Relaxed point defects in Sr5Sb2O2 (Ima2)

Each is one defect in a periodic cell, named by the atoms that it adds and removes. Nearby atoms may have rearranged, and its site needn't be the most stable one. Unless it was free, the lattice is the bulk crystal's, which may come from another functional.

One O vacancy (O11Sb12Sr30, charge +1, atomic moments summing to 0.2 μB), loosely relaxed in r2SCAN+rVV10:
53
Lattice="0 7.1133 -7.0314 10.503 3.5566 -3.5157 0 -7.1133 -14.0628" pbc="T T T"
Sr 5.261 0.893 -21.106
Sr 10.427 1.682 -20.136
O 5.328 0.571 -18.713
Sb 8.205 3.598 -18.517
Sr 7.554 -0.175 -18.386
Sr 3.174 -0.265 -18.324
Sr 5.27 2.691 -17.584
Sr 10.443 1.832 -16.665
Sr 0.103 1.891 -16.605
O 5.175 -4.124 -15.212
O 5.267 3.027 -15.2
Sb 2.342 -0.045 -14.996
Sb 8.192 -0.022 -14.96
Sb 8.182 7.088 -14.967
O 0.008 -3.563 -14.931
Sr 2.949 -3.384 -14.853
O 10.5 3.564 -14.932
Sr 3.011 3.772 -14.861
Sr 7.526 3.76 -14.854
Sr 7.329 -3.282 -14.827
Sr 5.252 0.929 -14.057
Sr 0.08 -5.261 -13.246
Sr 0.089 1.781 -13.154
Sr 10.461 1.806 -13.171
Sr 10.426 8.865 -13.201
O 5.251 0.54 -11.678
Sb 2.333 -3.555 -11.464
Sb 2.341 3.586 -11.443
Sb 8.16 3.563 -11.437
O 10.483 7.097 -11.417
Sr 2.997 -0.183 -11.331
Sr 7.505 -0.18 -11.335
Sr 7.499 6.908 -11.341
Sr 5.238 2.637 -10.523
Sr 10.415 8.795 -9.751
Sr 0.083 1.781 -9.659
Sr 10.454 1.787 -9.662
O 5.251 3.012 -8.137
O 0.045 -3.547 -7.897
Sb 2.345 -0.022 -7.935
Sb 2.31 7.061 -7.88
Sb 8.189 7.09 -7.93
Sr 2.993 3.714 -7.823
Sr 7.509 3.728 -7.818
Sr 5.243 0.896 -7.027
Sr 0.076 1.727 -6.156
O 5.239 0.516 -4.649
O 0.026 -0.013 -4.376
Sb 2.295 3.603 -4.42
Sb 8.18 3.59 -4.366
Sr 2.977 -0.212 -4.324
Sr 5.231 2.619 -3.539
Sr 0.078 1.735 -2.661

One Sb vacancy (O12Sb11Sr30, charge +3), loosely relaxed in r2SCAN+rVV10:
53
Lattice="0 7.1133 -7.0314 10.503 3.5566 -3.5157 0 -7.1133 -14.0628" pbc="T T T"
Sr 5.239 0.866 -21.14
Sr 10.47 1.734 -20.236
O 5.109 0.691 -18.7
Sb 8.09 3.566 -18.466
Sr 2.932 -0.387 -18.405
Sr 7.317 -0.176 -18.358
O 0.35 0.037 -18.42
Sr 5.062 2.772 -17.602
Sr 10.379 1.869 -16.771
Sr 0.01 1.686 -16.603
O 5.194 -4.135 -15.202
O 5.178 2.96 -15.246
Sr 2.877 -3.424 -15.147
Sb 8.186 7.08 -14.966
O 0.339 -3.537 -14.853
Sr 7.389 -3.377 -14.87
Sb 2.36 -0.053 -14.945
Sb 8.361 -0.04 -14.936
Sr 7.35 3.816 -14.814
Sr 2.935 3.689 -14.584
Sr 5.308 0.828 -14.132
Sr 0.02 -5.419 -13.242
Sr 10.422 8.886 -13.154
Sr 0.057 1.799 -13.144
Sr 10.436 1.832 -13.102
O 5.221 0.631 -11.74
Sb 8.192 3.549 -11.453
O 0.312 -0.07 -11.44
Sr 2.877 0.132 -11.374
Sb 2.301 3.599 -11.35
Sr 7.386 -0.15 -11.277
Sr 7.487 6.884 -11.335
Sr 5.27 2.737 -10.551
Sr 10.456 8.86 -9.669
Sr 0.056 1.793 -9.628
Sr 10.463 1.789 -9.63
O 5.244 3.022 -8.162
O 0.349 -3.591 -7.951
Sb 2.387 -0.136 -7.999
O 0.071 3.543 -7.889
Sb 2.33 7.114 -7.877
Sb 8.191 7.108 -7.897
Sr 2.966 3.737 -7.832
Sr 7.465 3.757 -7.795
Sr 5.239 0.903 -7.041
Sr 0.084 1.737 -6.156
O 5.255 0.507 -4.66
Sb 2.34 3.494 -4.468
O 0.119 -0.018 -4.378
Sb 8.172 3.616 -4.37
Sr 2.959 -0.179 -4.3
Sr 5.258 2.595 -3.549
Sr 0.068 1.753 -2.654

One Sb vacancy (O12Sb11Sr30, charge -3, atomic moments summing to 0.4 μB), relaxed in r2SCAN+rVV10:
53
Lattice="0 7.1133 -7.0314 10.503 3.5566 -3.5157 0 -7.1133 -14.0628" pbc="T T T"
Sr 5.154 0.905 -21.164
Sr 10.435 1.768 -20.166
O 5.066 0.777 -18.773
O 0.336 -0.023 -18.411
Sb 8.151 3.475 -18.406
Sr 2.977 -0.309 -18.29
Sr 7.164 -0.103 -18.171
Sr 4.856 2.958 -17.795
Sr 0.097 1.774 -16.638
O 5.196 -4.234 -15.392
O 5.261 2.761 -15.37
Sr 3.025 -3.265 -14.994
O 0.453 -3.547 -14.898
Sb 2.283 0.042 -14.931
Sb 8.404 -0.024 -14.937
Sr 7.358 3.692 -14.9
Sb 8.249 6.983 -14.937
Sr 7.234 -3.218 -14.823
Sr 3.39 3.911 -14.559
Sr 5.309 0.638 -14.243
Sr 0.044 -1.762 -13.153
Sr 0.266 -5.343 -13.136
Sr 0.1 1.756 -13.133
Sr 10.362 8.865 -13.136
O 5.285 0.707 -11.804
Sb 8.225 3.533 -11.468
O 0.324 -0.073 -11.364
O 10.208 -0.035 -11.36
Sr 7.555 6.912 -11.389
O 10.168 7.095 -11.374
Sr 3.116 -0.228 -11.306
Sr 7.543 -0.208 -11.339
Sb 2.232 3.639 -11.341
Sr 5.263 2.789 -10.703
Sr 0.058 -1.825 -9.581
Sr 0.068 1.724 -9.634
Sr 10.377 1.779 -9.614
Sr 10.416 5.324 -9.616
Sr 10.398 8.891 -9.623
O 5.292 2.909 -8.236
Sb 2.333 6.898 -8.007
Sb 2.247 0.057 -7.768
Sr 3.064 3.605 -7.82
O 10.127 3.556 -7.848
Sr 7.572 3.7 -7.784
Sb 8.124 7.087 -7.821
Sr 5.309 0.722 -7.185
O 5.342 0.72 -4.76
Sb 2.241 3.499 -4.468
Sr 3.207 -0.196 -4.344
Sb 8.269 3.71 -4.298
Sr 5.274 2.851 -3.702
Sr 0.086 1.775 -2.576

One Sb vacancy (O12Sb11Sr30, charge +1), loosely relaxed in r2SCAN+rVV10:
53
Lattice="0 7.1133 -7.0314 10.503 3.5566 -3.5157 0 -7.1133 -14.0628" pbc="T T T"
Sr 5.215 0.887 -21.117
Sr 10.45 1.758 -20.205
O 5.136 0.666 -18.7
Sb 8.104 3.549 -18.45
Sr 2.926 -0.304 -18.404
O 0.263 -0.003 -18.425
Sr 7.34 -0.113 -18.297
Sr 4.912 2.818 -17.693
Sr 0.118 1.759 -16.666
Sr 10.468 1.799 -16.705
O 5.17 2.995 -15.299
O 5.218 -4.124 -15.198
Sr 2.899 -3.408 -14.96
Sb 2.372 -0.046 -14.965
Sb 8.174 7.069 -14.987
O 0.326 -3.543 -14.887
Sb 8.272 -0.046 -14.92
Sr 7.37 3.758 -14.911
Sr 7.431 -3.367 -14.841
Sr 2.912 3.727 -14.725
Sr 5.28 0.898 -14.124
Sr 0.128 -5.356 -13.172
Sr 0.083 1.767 -13.168
Sr 10.497 1.776 -13.156
Sr 10.413 8.881 -13.162
O 5.227 0.575 -11.729
Sb 8.175 3.539 -11.487
Sr 7.433 -0.192 -11.354
Sr 2.922 -0.098 -11.356
O 0.318 -0.049 -11.427
Sb 2.318 3.602 -11.392
O 10.466 7.096 -11.411
Sr 7.529 6.89 -11.332
Sr 5.252 2.663 -10.542
Sr 0.069 1.771 -9.655
Sr 10.44 8.88 -9.661
Sr 10.433 1.792 -9.645
O 5.266 3.017 -8.151
O 0.285 -3.566 -7.905
Sb 2.353 -0.051 -7.924
Sb 2.326 7.056 -7.923
Sb 8.182 7.104 -7.891
Sr 2.986 3.715 -7.828
Sr 7.512 3.755 -7.799
Sr 5.261 0.906 -7.023
Sr 0.055 1.75 -6.146
O 5.274 0.514 -4.645
O 0.005 -0.005 -4.369
Sb 2.337 3.521 -4.436
Sb 8.178 3.64 -4.362
Sr 2.975 -0.171 -4.303
Sr 5.263 2.611 -3.523
Sr 0.073 1.773 -2.618

One Sb vacancy (O12Sb11Sr30, charge -1, atomic moments summing to 0.4 μB), relaxed in r2SCAN+rVV10:
53
Lattice="0 7.1133 -7.0314 10.503 3.5566 -3.5157 0 -7.1133 -14.0628" pbc="T T T"
Sr 5.157 0.926 -21.102
Sr 10.472 1.77 -20.181
O 5.142 0.666 -18.696
Sr 2.92 -0.271 -18.379
O 0.316 -0.013 -18.421
Sb 8.193 3.485 -18.392
Sr 7.355 -0.02 -18.273
Sr 4.861 2.894 -17.739
Sr 0.149 1.781 -16.656
O 5.212 -4.176 -15.342
O 5.172 2.941 -15.296
Sb 2.366 -0.048 -14.988
Sr 7.37 3.692 -14.971
Sb 8.224 6.979 -15.023
O 0.351 -3.555 -14.893
Sr 2.97 -3.37 -14.938
Sb 8.307 -0.033 -14.9
Sr 7.312 -3.297 -14.761
Sr 2.946 3.772 -14.725
Sr 5.266 0.851 -14.14
Sr 0.039 -1.779 -13.155
Sr 0.176 1.74 -13.158
Sr 10.351 8.883 -13.158
Sr 0.191 -5.35 -13.142
O 5.201 0.696 -11.729
Sb 8.183 3.545 -11.536
O 0.39 -0.065 -11.388
Sb 2.296 3.677 -11.36
Sr 7.604 6.902 -11.363
O 10.201 7.102 -11.402
Sr 7.256 -0.363 -11.32
Sr 3.034 -0.255 -11.311
Sr 5.258 2.748 -10.591
Sr 0.095 1.755 -9.661
Sr 0.035 -1.801 -9.614
Sr 10.388 1.787 -9.644
Sr 10.469 5.334 -9.639
Sr 10.398 8.905 -9.642
O 5.302 2.965 -8.172
Sb 2.308 6.969 -7.995
O 0.352 -3.561 -7.867
O 10.173 3.571 -7.876
Sb 2.288 0.041 -7.801
Sr 3.067 3.68 -7.804
Sr 7.58 3.755 -7.786
Sb 8.142 7.138 -7.846
Sr 5.312 0.811 -7.134
O 5.317 0.525 -4.736
Sb 2.309 3.525 -4.46
Sr 3.081 -0.17 -4.327
Sb 8.191 3.719 -4.319
Sr 5.284 2.643 -3.629
Sr 0.062 1.792 -2.596

One Sb vacancy (O12Sb11Sr30, charge +2, atomic moments summing to 0.2 μB), relaxed in r2SCAN+rVV10:
53
Lattice="0 7.1133 -7.0314 10.503 3.5566 -3.5157 0 -7.1133 -14.0628" pbc="T T T"
Sr 5.226 0.864 -21.132
Sr 10.455 1.745 -20.219
O 5.113 0.683 -18.704
Sb 8.104 3.568 -18.456
Sr 2.928 -0.361 -18.4
O 0.323 0.014 -18.419
Sr 7.327 -0.127 -18.319
Sr 4.992 2.807 -17.667
Sr 10.414 1.839 -16.741
Sr 0.073 1.723 -16.633
O 5.163 2.985 -15.292
O 5.202 -4.134 -15.187
Sr 2.884 -3.43 -15.063
Sb 2.365 -0.062 -14.951
Sb 8.186 7.062 -14.993
O 0.324 -3.541 -14.869
Sb 8.324 -0.045 -14.924
Sr 7.359 3.782 -14.888
Sr 7.404 -3.373 -14.843
Sr 2.923 3.723 -14.638
Sr 5.297 0.877 -14.135
Sr 0.074 -5.394 -13.204
Sr 0.082 1.785 -13.155
Sr 10.406 8.881 -13.156
Sr 10.472 1.803 -13.127
O 5.224 0.599 -11.739
Sb 8.193 3.534 -11.488
O 0.314 -0.06 -11.432
Sr 2.897 0.045 -11.36
Sb 2.308 3.606 -11.361
O 10.425 7.094 -11.405
Sr 7.411 -0.171 -11.325
Sr 7.541 6.894 -11.334
Sr 5.263 2.694 -10.545
Sr 10.439 8.869 -9.662
Sr 0.063 1.785 -9.644
Sr 10.448 1.794 -9.636
O 5.274 3.02 -8.156
Sb 2.367 -0.078 -7.953
O 0.34 -3.576 -7.928
O 10.479 3.548 -7.887
Sb 2.319 7.074 -7.913
Sb 8.19 7.103 -7.888
Sr 3.01 3.726 -7.83
Sr 7.522 3.751 -7.798
Sr 5.269 0.906 -7.028
Sr 0.062 1.743 -6.15
O 5.278 0.507 -4.649
Sb 2.337 3.495 -4.454
Sb 8.174 3.641 -4.352
Sr 2.996 -0.186 -4.302
Sr 5.27 2.594 -3.525
Sr 0.059 1.765 -2.632

One Sr vacancy (O12Sb12Sr29, charge -2), loosely relaxed in r2SCAN+rVV10:
53
Lattice="0 7.1133 -7.0314 10.503 3.5566 -3.5157 0 -7.1133 -14.0628" pbc="T T T"
O 10.485 3.466 -21.881
Sr 5.319 0.951 -21.017
Sr 10.422 1.765 -20.219
O 5.284 0.474 -18.666
O 10.439 0.079 -18.537
Sb 8.156 3.575 -18.496
Sr 2.92 -0.136 -18.441
Sr 7.609 -0.264 -18.293
Sr 5.288 2.552 -17.504
Sr 0.07 1.817 -16.971
Sr 10.449 1.553 -16.671
O 5.262 -4.067 -15.136
O 5.24 3.044 -15.141
Sb 2.334 -0.06 -14.996
Sb 8.176 7.071 -14.989
Sr 7.579 -3.314 -14.93
Sb 8.076 0.044 -14.913
Sr 2.938 3.734 -14.918
Sr 7.549 3.706 -14.867
Sr 2.913 -3.468 -14.79
Sr 5.171 0.959 -13.995
Sr 0.063 1.69 -13.283
Sr 10.425 1.78 -13.181
Sr 10.449 8.877 -13.196
O 5.237 0.56 -11.627
Sb 2.319 3.549 -11.5
Sb 2.431 -3.479 -11.402
Sr 7.522 -0.2 -11.377
O 0.014 -0.007 -11.417
Sb 8.167 3.607 -11.43
Sr 2.947 -0.167 -11.344
Sr 7.549 6.968 -11.333
Sr 5.241 2.667 -10.526
Sr 0.063 1.787 -9.668
Sr 10.426 1.788 -9.676
Sr 10.469 9.177 -9.717
O 5.246 3.036 -8.162
Sb 2.474 7.051 -7.974
Sb 8.189 7.106 -7.962
O 0.008 -3.549 -7.933
Sb 2.34 0.003 -7.907
O 0.032 3.576 -7.914
Sr 7.532 3.782 -7.859
Sr 2.953 3.733 -7.801
Sr 5.283 0.964 -6.982
Sr 0.071 1.852 -6.072
O 5.237 0.492 -4.631
Sb 8.033 3.484 -4.5
O 0.013 -0.004 -4.377
Sb 2.335 3.598 -4.404
Sr 2.948 -0.192 -4.327
Sr 5.174 2.567 -3.425
Sr 0.084 1.734 -2.373

One interstitial O atom (O13Sb12Sr30, charge -2), loosely relaxed in r2SCAN+rVV10:
55
Lattice="0 7.1133 -7.0314 10.503 3.5566 -3.5157 0 -7.1133 -14.0628" pbc="T T T"
Sr 5.262 0.739 -21.148
O 5.263 0.479 -18.76
O 0.306 0.015 -18.456
O 10.217 -0.03 -18.471
Sr 2.925 -0.214 -18.414
Sr 7.651 -0.166 -18.386
Sb 8.266 3.43 -18.398
Sr 5.26 2.513 -17.555
Sr 0.009 -1.81 -16.693
Sr 0.104 1.808 -16.702
O 5.339 -4.298 -15.195
O 5.255 2.928 -15.192
Sb 2.29 0.039 -15.002
Sb 8.317 0.128 -14.984
Sb 8.109 7.045 -15.036
Sr 7.463 3.649 -14.833
Sr 2.95 3.689 -14.836
Sr 7.234 -3.038 -14.589
Sr 3.757 -2.831 -14.286
Sr 5.247 0.697 -14.084
O 5.623 -1.687 -13.484
Sr 0.145 -5.311 -13.191
Sr 0.057 -1.784 -13.198
Sr 0.026 1.798 -13.212
Sr 10.404 8.884 -13.189
Sr 10.471 1.777 -13.143
O 5.023 0.744 -11.658
Sr 6.837 -0.725 -11.61
Sb 8.206 3.639 -11.452
Sb 2.372 -3.496 -11.364
O 0.214 0.024 -11.419
Sb 2.291 3.63 -11.409
O 10.42 7.119 -11.429
Sr 2.818 -0.046 -11.328
Sr 7.555 6.96 -11.342
Sr 5.281 2.757 -10.574
Sr 0.031 1.801 -9.674
Sr 10.386 1.761 -9.692
Sr 10.403 8.926 -9.655
O 5.261 3.063 -8.162
Sb 2.317 7.007 -7.957
O 0.375 -3.54 -7.902
Sb 2.353 0.002 -7.894
Sr 2.955 3.716 -7.864
Sb 8.234 7.04 -7.937
Sr 7.548 3.741 -7.846
Sr 5.26 0.98 -6.991
Sr 0.067 1.773 -6.153
O 5.249 0.517 -4.623
Sb 2.347 3.56 -4.491
O 0.011 -0.013 -4.397
Sb 8.146 3.572 -4.413
Sr 2.943 -0.167 -4.328
Sr 5.212 2.61 -3.461
Sr 0.149 1.793 -2.617

One interstitial O atom (O13Sb12Sr30, charge -1, atomic moments summing to 0.5 μB), loosely relaxed in r2SCAN+rVV10:
55
Lattice="0 7.1133 -7.0314 10.503 3.5566 -3.5157 0 -7.1133 -14.0628" pbc="T T T"
Sr 5.257 0.696 -21.164
O 5.257 0.503 -18.759
Sr 2.937 -0.233 -18.42
Sr 7.642 -0.17 -18.446
O 0.311 0.01 -18.437
O 10.22 -0.026 -18.44
Sb 8.263 3.453 -18.391
Sr 5.243 2.556 -17.596
Sr 0.01 -1.833 -16.7
Sr 0.115 1.783 -16.672
O 5.349 -4.331 -15.19
O 5.255 2.924 -15.231
Sb 2.296 0.042 -14.974
Sb 8.353 0.064 -14.955
Sb 8.103 7.051 -15.05
Sr 2.956 3.71 -14.812
Sr 7.453 3.692 -14.84
Sr 7.298 -3.155 -14.617
Sr 3.796 -2.82 -14.325
Sr 5.254 0.732 -14.087
O 5.726 -1.659 -13.552
Sr 0.159 -5.357 -13.219
Sr 0.047 -1.758 -13.217
Sr 0.019 1.815 -13.192
Sr 10.385 8.888 -13.181
Sr 10.49 1.807 -13.105
O 5.026 0.738 -11.674
Sr 6.854 -0.712 -11.574
Sb 8.199 3.629 -11.472
Sb 2.314 -3.467 -11.39
O 0.176 0.02 -11.411
Sb 2.274 3.632 -11.401
O 10.389 7.119 -11.42
Sr 2.803 0.014 -11.32
Sr 7.553 6.968 -11.325
Sr 5.266 2.751 -10.566
Sr 0.019 1.815 -9.668
Sr 10.389 1.768 -9.679
Sr 10.397 8.915 -9.647
O 5.267 3.064 -8.156
Sb 2.294 6.982 -7.96
O 0.38 -3.54 -7.9
Sb 2.339 0.009 -7.903
O 10.475 3.548 -7.902
Sr 2.965 3.701 -7.86
Sb 8.238 7.044 -7.93
Sr 7.552 3.753 -7.822
Sr 5.252 0.98 -6.989
Sr 0.055 1.771 -6.148
O 5.248 0.515 -4.622
Sb 2.343 3.555 -4.483
Sb 8.149 3.583 -4.391
Sr 2.951 -0.177 -4.331
Sr 5.224 2.602 -3.464
Sr 0.134 1.795 -2.615

One interstitial Sb atom (O12Sb13Sr30, charge +1), relaxed in r2SCAN+rVV10:
55
Lattice="0 7.1133 -7.0314 10.503 3.5566 -3.5157 0 -7.1133 -14.0628" pbc="T T T"
O 10.174 3.579 -21.96
Sr 5.221 1.083 -21.044
Sr 10.267 1.745 -20.246
Sr 10.334 5.321 -20.175
O 5.196 0.286 -18.711
Sr 2.929 -0.299 -18.476
Sr 7.527 -0.34 -18.507
O 10.171 0.019 -18.426
Sb 7.806 3.53 -18.448
Sr 5.235 1.992 -17.076
Sr 10.499 -1.809 -16.716
Sr 10.37 1.783 -16.68
Sr 10.436 5.346 -16.63
O 5.208 -4.202 -15.602
Sr 7.427 -3.427 -15.071
Sr 3.099 -3.337 -15.039
Sb 2.19 0.038 -15.001
Sb 8.042 -0.037 -14.981
O 5.201 2.919 -14.871
O 10.111 3.522 -14.925
Sb 8.125 7.094 -14.83
Sr 3.008 3.729 -14.743
Sr 7.475 3.754 -14.71
Sr 5.145 0.849 -13.719
Sr 10.274 1.774 -13.115
Sr 10.452 8.86 -13.147
Sb 5.139 -2.611 -12.392
Sb 2.195 3.53 -11.464
Sb 2.434 -3.567 -11.426
O 10.091 -0.038 -11.387
O 5.208 0.882 -11.351
Sb 8.131 3.621 -11.342
Sr 7.321 6.935 -11.34
Sr 3.115 -0.135 -11.077
Sr 7.42 -0.064 -11.121
Sr 5.147 3.027 -10.49
Sr 10.333 8.873 -9.663
Sr 0.004 1.77 -9.612
Sr 10.342 1.778 -9.61
Sr 10.493 5.316 -9.624
O 5.118 3.017 -8.081
Sb 2.185 -0.124 -7.886
O 0.188 3.539 -7.871
Sb 8.069 7.031 -7.949
Sb 2.304 7.114 -7.862
Sr 2.807 3.733 -7.754
Sr 7.366 3.717 -7.754
Sr 5.12 0.808 -7.176
O 5.107 0.508 -4.794
Sb 8.171 3.5 -4.451
Sb 2.158 3.612 -4.366
Sr 2.828 -0.183 -4.313
O 0.149 -0.018 -4.348
Sr 5.153 2.7 -3.852
Sr 0.028 1.752 -2.616

One interstitial Sb atom (O12Sb13Sr30, charge +3), relaxed in r2SCAN+rVV10:
55
Lattice="0 7.1133 -7.0314 10.503 3.5566 -3.5157 0 -7.1133 -14.0628" pbc="T T T"
Sr 5.185 0.92 -20.955
Sr 10.483 5.421 -20.17
Sb 2.295 0.372 -18.862
O 0.268 0.119 -18.596
Sr 7.843 0.14 -18.632
O 10.45 0.079 -18.553
O 5.475 0.482 -18.624
Sb 8.175 3.608 -18.523
Sr 5.215 2.58 -17.497
Sr 4.801 -1.3 -17.297
Sr 0.118 -1.724 -16.793
Sr 10.222 -1.663 -16.828
Sr 10.45 1.873 -16.736
O 5.107 -4.081 -15.176
O 5.171 3.13 -15.182
Sb 2.433 -0.037 -15.068
Sb 8.001 0.018 -15.055
Sb 8.174 7.096 -14.974
Sr 2.81 -3.488 -14.883
Sr 7.381 3.852 -14.868
Sr 7.293 -3.333 -14.788
Sr 2.872 3.792 -14.848
Sr 5.193 1.14 -13.871
Sr 0.111 1.792 -13.183
Sr 10.375 1.788 -13.2
Sr 10.351 8.886 -13.225
Sb 2.254 -3.721 -11.574
O 0.267 -0.039 -11.451
O 5.17 0.584 -11.549
Sb 8.141 3.524 -11.488
Sb 2.276 3.593 -11.456
Sr 7.428 6.755 -11.487
Sr 2.908 -0.15 -11.285
Sr 7.372 -0.175 -11.252
Sr 5.174 2.736 -10.522
Sr 10.322 8.876 -9.772
Sr 0.092 1.784 -9.692
Sr 10.391 1.793 -9.691
O 5.159 3.052 -8.157
Sb 2.275 -0.047 -7.97
Sb 8.113 7.193 -8.039
O 0.164 -3.547 -7.94
O 0.102 3.583 -7.926
Sr 2.874 3.717 -7.837
Sr 7.333 3.83 -7.802
Sb 2.215 7.178 -7.837
Sr 5.195 0.894 -7.103
Sr 0.066 1.76 -6.2
O 5.182 0.317 -4.759
Sr 2.848 -0.273 -4.518
O 0.2 0.01 -4.388
Sb 2.415 3.605 -4.415
Sb 7.95 3.701 -4.408
Sr 5.233 2.211 -3.401
Sr 0.03 1.812 -2.75

One interstitial Sb atom (O12Sb13Sr30, charge -1), relaxed in r2SCAN+rVV10:
55
Lattice="0 7.1133 -7.0314 10.503 3.5566 -3.5157 0 -7.1133 -14.0628" pbc="T T T"
O 10.228 3.564 -21.98
Sr 5.222 1.148 -20.969
Sr 10.292 1.767 -20.217
Sr 10.379 5.315 -20.178
O 5.195 0.285 -18.698
Sr 7.549 -0.283 -18.479
Sr 2.909 -0.245 -18.455
O 10.182 -0.012 -18.458
Sb 8.077 3.535 -18.474
Sr 5.236 2.073 -17.122
Sr 10.464 -1.78 -16.692
Sr 10.345 1.785 -16.689
Sr 10.433 5.298 -16.665
O 5.231 -4.136 -15.534
Sb 8.001 0.016 -15.051
Sb 2.242 0.039 -15.011
Sr 7.401 -3.313 -14.93
Sr 3.151 -3.244 -14.88
O 10.141 3.542 -14.898
O 5.204 2.904 -14.847
Sr 3.009 3.691 -14.789
Sr 7.488 3.703 -14.77
Sb 8.111 7.086 -14.84
Sr 5.167 0.756 -13.781
Sr 10.238 1.724 -13.154
Sr 10.427 8.873 -13.162
Sb 5.093 -2.763 -12.156
Sb 2.181 3.569 -11.476
O 10.074 -0.03 -11.37
O 5.216 0.81 -11.403
Sb 8.13 3.661 -11.35
Sr 7.328 6.947 -11.363
Sb 2.153 -3.617 -11.348
Sr 7.401 -0.214 -11.166
Sr 3.147 -0.28 -11.127
Sr 5.147 2.941 -10.553
Sr 10.315 8.905 -9.654
Sr 0.012 1.759 -9.637
Sr 10.305 1.766 -9.64
O 5.114 3.024 -8.131
Sb 8.062 7.044 -7.963
Sb 2.181 -0.136 -7.914
O 0.197 3.557 -7.885
Sb 2.305 7.125 -7.879
Sr 7.354 3.741 -7.784
Sr 2.808 3.757 -7.78
Sr 5.114 0.841 -7.166
Sr 0 1.772 -6.121
O 5.106 0.525 -4.783
Sb 8.144 3.515 -4.475
O 0.152 -0.008 -4.363
Sb 2.18 3.628 -4.387
Sr 2.816 -0.17 -4.332
Sr 5.146 2.699 -3.762
Sr 0.042 1.781 -2.612

One interstitial Sb atom (O12Sb13Sr30, charge -3), relaxed in r2SCAN+rVV10:
55
Lattice="0 7.1133 -7.0314 10.503 3.5566 -3.5157 0 -7.1133 -14.0628" pbc="T T T"
O 10.279 3.533 -21.949
Sr 5.238 0.792 -21.27
Sr 10.414 1.742 -20.204
O 5.267 0.481 -18.879
Sb 8.229 3.621 -18.472
Sr 3.03 -0.206 -18.419
Sr 7.56 -0.169 -18.418
O 10.427 -0.03 -18.44
Sr 5.241 2.689 -17.919
Sr 10.496 -1.817 -16.678
Sr 0.137 1.772 -16.659
Sr 10.395 1.783 -16.669
O 5.2 2.849 -15.661
O 5.237 -4.124 -15.167
Sb 8.199 7.111 -15.133
Sb 2.36 -0.129 -14.998
Sb 8.141 -0.048 -14.917
Sr 3.079 3.824 -14.905
Sr 7.27 3.826 -14.907
Sr 2.947 -3.431 -14.846
Sr 7.573 -3.395 -14.829
Sr 5.206 1.116 -14.027
Sr 10.479 1.737 -13.134
Sr 0.14 1.777 -13.14
Sr 10.359 5.227 -13.112
Sr 10.331 8.759 -13.15
Sb 5.24 4.785 -12.752
O 5.176 0.481 -11.678
Sb 2.269 -3.568 -11.535
O 0.211 -0.072 -11.42
Sr 2.861 -0.133 -11.318
Sr 7.427 -0.147 -11.347
Sb 8.303 3.294 -11.308
Sr 7.372 6.746 -11.263
O 10.115 7.027 -11.346
Sb 2.125 3.42 -11.155
Sr 5.202 2.584 -10.478
Sr 10.289 8.827 -9.663
O 5.277 2.935 -8.044
O 0.373 -3.603 -7.911
Sb 2.305 0.075 -7.945
Sr 7.6 3.549 -7.862
Sb 2.255 6.97 -7.862
Sb 8.178 6.978 -7.85
O 10.372 3.501 -7.832
Sr 3.031 3.575 -7.796
Sr 5.294 0.73 -6.926
Sr 0.144 -1.832 -6.094
Sr 0.004 1.666 -6.132
O 5.267 0.856 -4.471
Sb 2.232 3.62 -4.41
Sb 8.181 3.638 -4.393
Sr 3.217 -0.358 -4.237
Sr 5.234 2.921 -3.547
Sr 0.079 1.702 -2.626

One interstitial Sb atom (O12Sb13Sr30, charge +2, atomic moments summing to 0.5 μB), relaxed in r2SCAN+rVV10:
55
Lattice="0 7.1133 -7.0314 10.503 3.5566 -3.5157 0 -7.1133 -14.0628" pbc="T T T"
O 10.187 3.586 -21.955
Sr 5.21 1.035 -21.049
Sr 10.27 1.736 -20.256
Sr 10.327 5.331 -20.177
O 5.203 0.285 -18.716
Sr 7.528 -0.36 -18.514
Sr 2.939 -0.321 -18.49
Sb 7.724 3.568 -18.478
O 10.178 0.028 -18.428
Sr 5.239 1.957 -17.053
Sr 10.481 -1.814 -16.725
Sr 10.353 1.791 -16.688
Sr 10.425 5.36 -16.621
O 5.197 -4.149 -15.486
Sr 7.48 -3.434 -15.108
Sr 3.027 -3.339 -15.074
Sb 8.056 -0.028 -14.984
Sb 2.179 0.055 -15.007
O 5.206 2.906 -14.863
O 10.138 3.523 -14.934
Sb 8.126 7.085 -14.839
Sr 3.022 3.736 -14.708
Sr 7.47 3.746 -14.692
Sr 5.157 0.82 -13.746
Sr 10.275 1.786 -13.11
Sr 10.486 5.339 -13.109
Sr 10.435 8.859 -13.146
Sb 5.154 -2.574 -12.385
Sb 2.543 -3.561 -11.463
O 10.113 -0.033 -11.393
O 5.187 0.799 -11.381
Sb 2.19 3.523 -11.449
Sb 8.138 3.611 -11.335
Sr 7.325 6.931 -11.343
Sr 3.008 -0.033 -11.114
Sr 7.475 0.016 -11.12
Sr 5.144 2.972 -10.507
Sr 10.338 8.868 -9.666
Sr 10.369 1.787 -9.597
O 5.118 3.005 -8.104
Sb 8.073 7.041 -7.957
Sb 2.185 -0.142 -7.913
O 0.188 3.54 -7.867
Sb 2.28 7.115 -7.862
Sr 2.82 3.716 -7.762
Sr 7.352 3.717 -7.746
Sr 5.114 0.81 -7.162
Sr 0.003 1.755 -6.108
O 5.11 0.518 -4.774
Sb 8.161 3.5 -4.446
Sb 2.171 3.607 -4.361
Sr 2.835 -0.183 -4.308
O 0.168 -0.021 -4.345
Sr 5.159 2.677 -3.772
Sr 0.006 1.745 -2.626
